Relaxed structures from a DFT study of TaH2 (Fm-3m)

They can include metastable forms and reference structures, such as a clean host or a free molecule. Learned potentials proposed many of the starting structures, and made any amorphous part.

A crystal (2 H and 1 Ta atoms), relaxed in rev-vdW-DF2:
3
Lattice="0 2.2609 2.2609 2.2609 0 2.2609 2.2609 2.2609 0" pbc="T T T"
Ta 0 0 0
H 1.13 1.13 1.13
H 3.391 3.391 3.391
